Relaxed structures from a DFT study of the aqueous cleavage of the Si-H bond of Si(SiH3)(OH)2-H (a cluster model of silicon) by water; 3 further explicit waters

They can include metastable forms and fragments. Learned potentials proposed many of the starting structures.

The reactants' complex (14 H, 6 O and 2 Si atoms, singlet), relaxed in B3LYP-D4 in a continuum of water:
22
pbc="F F F"
O -1.964 -0.365 -0.587
Si -1.639 1.06 0.175
O -0.58 0.866 1.437
Si -0.768 2.633 -1.348
H -2.924 1.477 0.779
O -0.216 -1.778 2.323
O 0.13 -1.448 -1.879
O 2.025 0.829 0.814
O 1.664 -1.856 0.352
H -1.227 -0.794 -1.102
H 0.395 0.927 1.224
H -0.519 3.943 -0.687
H 0.521 2.148 -1.913
H -1.715 2.853 -2.475
H -1.006 -2.309 2.14
H -0.473 -0.855 2.099
H -0.06 -2.28 -2.338
H 0.733 -1.691 -1.134
H 2.057 -0.13 0.579
H 2.224 1.299 -0.01
H 1.013 -1.973 1.091
H 2.329 -2.552 0.458

The products' complex (14 H, 6 O and 2 Si atoms, singlet), relaxed in B3LYP-D4 in a continuum of water:
22
pbc="F F F"
O 0.05 -1.132 1.378
Si 0.178 -1.046 -0.255
O 1.576 -0.35 -0.753
Si 0.05 -3.219 -1.112
H -3.853 -0.96 -0.01
O -1.032 -0.07 -0.864
O 1.723 2.178 0.259
O 0.718 1.174 2.624
O -0.611 2.68 -1.016
H 0.271 -0.317 1.907
H 1.767 0.571 -0.44
H -1.252 -3.834 -0.743
H 1.144 -4.067 -0.569
H 0.158 -3.197 -2.594
H -0.541 2.945 -1.946
H -1.94 -0.252 -0.572
H 2.441 2.817 0.137
H 1.161 1.634 1.872
H 1.408 1.061 3.296
H -3.526 -0.868 0.673
H -0.827 1.719 -1.04
H 0.937 2.534 -0.232

An intermediate (14 H, 6 O and 2 Si atoms, singlet), relaxed in B3LYP-D4 in a continuum of water:
22
pbc="F F F"
O 0.628 -0.527 -1.343
Si 0.733 0.88 -0.331
O -0.747 1.661 0.067
Si 2.8 1.755 0.445
H 0.898 1.76 -1.61
O 0.529 -0.235 1.042
O -0.375 -2.711 1.276
O -1.422 -2.007 -0.933
O -2.878 -0.063 -0.093
H 0.724 -0.295 -2.278
H -0.946 2.391 -0.538
H 2.814 3.245 0.311
H 3.893 1.272 -0.456
H 3.256 1.454 1.838
H 0.568 0.219 1.896
H 0.005 -1.781 1.296
H -0.983 -2.764 2.029
H -1.117 -2.44 -0.048
H -0.591 -1.453 -1.193
H -2.106 -1.292 -0.652
H -2.165 0.623 -0.005
H -3.519 0.305 -0.721

A reactant or product on its own (6 H, 3 O and 2 Si atoms, singlet), relaxed in B3LYP-D4 in a continuum of water:
11
pbc="F F F"
O -1.732 -1.015 0.006
Si -0.203 -0.495 -0.323
O 0.936 -1.598 0.124
O -0.298 -0.325 -1.96
Si 0.374 1.481 0.791
H -1.951 -1.254 0.92
H 0.886 -2.505 -0.22
H 0.492 -0.037 -2.441
H 0.319 1.281 2.263
H -0.574 2.564 0.421
H 1.75 1.904 0.418
